Relaxed surfaces of Sr3BiO6 (R-3)

Miller indices refer to the conventional cell with roughly a = 10.2 Å, c = 12.0 Å. A slab's termination, or an adsorbate's site, needn't be the most stable one. Unless it was free, the lattice is the bulk crystal's, which may come from another functional.

A (11-23) slab (8 Bi, 48 O and 24 Sr atoms, net moment 5.9 μB), relaxed in r2SCAN with the first 32 atoms held:
80
Lattice="7.0476 0 0 0.2222 15.9549 0 0 0 27.5689" pbc="T T F"
O 6.444 3.734 11.474
O 6.296 14.89 11.929
Sr 1.426 5.145 11.985
O 3.645 1.277 12.136
O 4.824 12.403 12.169
Sr 3.774 14.699 12.16
Sr 6.251 1.353 12.336
Bi 6.825 12.946 12.552
Sr 0.13 8.584 12.768
Sr 2.829 11.194 12.944
O 1.779 13.489 12.934
O 2.736 8.66 12.968
Sr 4.955 4.793 13.118
O 0.307 11.002 13.174
O 6.985 6.203 13.63
O 2.669 3.835 13.652
O 1.074 1.155 13.917
Bi 3.079 1.808 14.106
O 5.085 2.461 14.295
O 6.444 13.368 14.582
O 3.712 15.736 14.559
O 6.074 8.569 15.038
Sr 1.426 14.778 15.093
O 3.645 10.911 15.244
O 4.602 6.082 15.278
Sr 3.552 8.377 15.268
Sr 6.251 10.987 15.444
Bi 6.603 6.625 15.66
Sr 6.955 2.263 15.876
O 1.557 7.168 16.042
O 2.514 2.339 16.076
Sr 2.607 4.872 16.052
O 1.607 13.745 7.659
O 5.091 15.235 8.037
Bi 3.446 14.194 8.307
O 6.15 5.116 8.605
O 6.878 9.716 8.56
O 3.939 12.303 8.716
Sr 3.623 4.997 8.854
Sr 1.639 11.394 8.91
O 4.694 2.825 9.128
O 3.839 7.409 9.066
Sr 6.42 7.403 9.347
Bi 6.657 3.334 9.503
Sr 7.165 14.889 9.454
O 1.646 3.848 9.587
O 0.22 1.378 9.848
Sr 2.786 1.615 9.942
O 2.716 15.129 9.962
Sr 5.239 10.959 10.158
O 2.881 10.097 10.485
O 0.179 12.511 10.493
O 1.275 7.417 10.816
Bi 3.249 8.133 11.042
O 3.771 6.035 11.163
O 5.294 8.638 11.191
Sr 4.951 14.4 16.18
O 0.102 4.663 16.386
O 6.927 15.859 16.657
O 2.693 13.532 16.814
O 1.02 10.967 17.036
Bi 3.084 11.47 17.175
O 5.08 12.064 17.485
O 3.376 9.379 17.675
O 6.209 7.016 17.787
Sr 1.039 8.706 17.917
Sr 3.358 1.85 18.228
O 5.889 2.241 18.413
O 3.534 4.629 18.53
Sr 6.093 4.654 18.467
O 4.688 15.679 18.578
Bi 6.519 0.215 18.653
Sr 6.918 11.982 19.026
O 1.421 0.773 19.061
Sr 4.749 8.266 19.127
Sr 2.667 14.376 19.122
O 2.43 11.89 19.168
O 3.853 5.658 19.336
O 7.229 14.35 19.47
O 6.543 9.631 19.639

A (10-10) slab (8 Bi, 48 O and 24 Sr atoms, net moment 4 μB), relaxed in r2SCAN with the first 30 atoms held:
80
Lattice="10.1227 0 0 0 11.8157 0 0 0 27.3635" pbc="T T F"
Sr 4.085 6.399 11.649
Sr 2.524 10.338 11.891
O 1.79 0.866 11.972
O 1.659 6.595 11.995
Bi 0 1.969 12.221
Bi 0 7.877 12.221
O 8.464 9.159 12.446
O 8.333 3.073 12.469
Sr 7.599 5.416 12.55
Sr 6.038 9.355 12.792
Sr 3.514 2.461 13.122
O 5.741 7.011 13.469
O 1.025 9.159 13.544
O 5.695 1.282 13.593
O 1.11 3.073 13.646
O 3.951 4.804 13.717
O 9.489 6.595 13.77
O 4.036 10.534 13.819
O 9.443 0.866 13.895
Sr 1.547 5.416 14.242
Sr 9.146 10.338 14.571
Sr 7.585 2.461 14.813
O 6.851 4.804 14.894
O 6.72 10.534 14.917
Bi 5.061 0 15.143
Bi 5.061 5.908 15.143
O 3.403 1.282 15.369
O 3.272 7.011 15.391
Sr 2.537 9.355 15.472
Sr 0.977 1.478 15.714
O 0.605 0.902 7.947
O 4.142 8.806 7.953
O 0.269 11.453 8.194
O 9.276 5.053 8.381
Sr 1.941 9.482 8.485
O 6.56 2.884 8.619
Sr 8.977 2.555 8.928
Sr 7.576 6.728 9.026
O 7.013 8.985 8.957
O 3.336 4.765 9.205
Bi 5.125 9.748 9.438
Bi 5.102 3.895 9.496
O 3.379 11.05 9.553
Sr 2.455 1.448 9.759
Sr 0.993 5.35 10.034
Sr 8.662 10.35 10.262
O 6.074 5.385 10.446
O 0.66 3.062 10.454
O 0.69 9.051 10.478
O 8.979 0.895 10.729
O 6.209 10.972 10.7
O 4.495 2.496 10.801
O 9.071 6.581 10.825
O 4.396 8.674 11.021
Sr 6.664 1.351 11.479
Sr 8.521 6.526 15.885
O 0.665 11.019 16.343
O 6.114 1.297 16.539
O 0.566 5.381 16.562
O 6.205 6.983 16.634
O 8.975 8.72 16.664
O 9.11 2.492 16.917
O 4.401 4.816 16.91
O 4.371 10.642 16.885
Sr 6.522 9.343 17.101
Sr 4.068 2.527 17.33
Sr 2.607 6.429 17.604
O 1.682 8.643 17.811
Bi 10.082 3.982 17.867
Bi 10.059 9.944 17.926
O 1.725 3.112 18.158
Sr 7.608 1.149 18.337
Sr 6.207 5.322 18.435
O 8.171 10.708 18.406
O 8.624 4.993 18.744
Sr 3.12 10.211 18.878
O 5.908 2.824 18.983
O 4.793 8.24 19.17
O 4.456 6.975 19.416
O 0.919 10.887 19.411

A (3-1-21) slab (8 Bi, 48 O and 24 Sr atoms, net moment 5.9 μB), relaxed in r2SCAN with the first 31 atoms held:
80
Lattice="7.0476 0 0 0.6666 15.5447 0 0 0 28.2397" pbc="T T F"
O 5.491 12.54 11.861
O 3.113 3.227 12.279
Sr 1.871 5.347 12.325
Sr 0.352 0.505 12.356
O 2.958 0.391 12.537
O 4.312 9.185 12.513
Bi 7.492 12.56 12.525
Sr 5.399 4.229 12.724
Sr 6.918 9.071 12.693
O 4.157 6.349 12.771
O 2.446 12.58 13.188
O 1.741 7.688 13.484
Sr 4.441 13.926 13.691
O 6.963 14.225 13.706
Bi 3.746 7.928 14.12
O 7.111 11.19 14.081
O 0.381 4.667 14.159
O 0.529 1.631 14.534
Sr 3.051 1.931 14.549
O 5.751 8.169 14.756
O 5.046 3.276 15.051
Sr 0.574 6.785 15.546
O 3.335 9.508 15.469
Sr 2.093 11.627 15.516
Bi 7.048 3.296 15.715
O 3.18 6.671 15.727
O 4.534 15.466 15.703
Sr 5.621 10.51 15.914
Sr 7.14 15.351 15.884
O 4.379 12.629 15.961
O 2.001 3.316 16.379
Bi 4.152 10.979 7.829
O 0.706 4.609 8.097
Sr 3.177 4.734 8.396
O 6.096 11.163 8.441
O 7.212 15.507 8.511
O 5.135 6.057 8.82
O 3.619 12.638 8.921
O 4.119 2.749 9.231
Sr 6.65 2.579 9.347
O 3.32 9.728 9.272
Sr 0.795 9.792 9.265
Sr 2.39 14.684 9.29
Bi 7.104 6.028 9.444
Sr 5.952 13.475 9.575
O 2.112 6.37 9.886
O 1.573 1.451 10.256
O 6.708 7.921 10.292
O 4.53 15.264 10.374
Sr 4.141 7.689 10.465
Bi 3.541 1.729 10.941
O 6.936 4.695 10.944
O 0.916 13.896 10.954
O 0.968 10.878 11.323
Sr 3.489 11.22 11.381
O 5.558 1.918 11.518
Sr 3.994 4.713 16.656
O 1.947 13.996 16.74
O 6.527 4.95 16.952
O 6.584 1.924 17.343
O 0.608 10.927 17.282
Bi 3.97 14.23 17.338
Sr 3.329 8.214 17.678
O 0.773 7.683 18.141
O 6.049 14.4 18.059
O 5.365 9.396 18.299
O 2.963 0.458 18.529
Sr 1.589 2.319 18.51
Sr 0.884 12.937 18.699
Bi 7.407 9.625 18.83
O 3.4 12.979 18.919
Sr 5.19 1.032 19.011
O 2.514 4.75 19.024
O 4.363 6.048 19.027
Sr 6.946 5.583 19.084
O 2.346 9.718 19.406
O 6.585 3.071 19.744
O 3.438 5.404 19.808
Sr 4.312 11.037 19.809
O 6.773 11.084 20.136
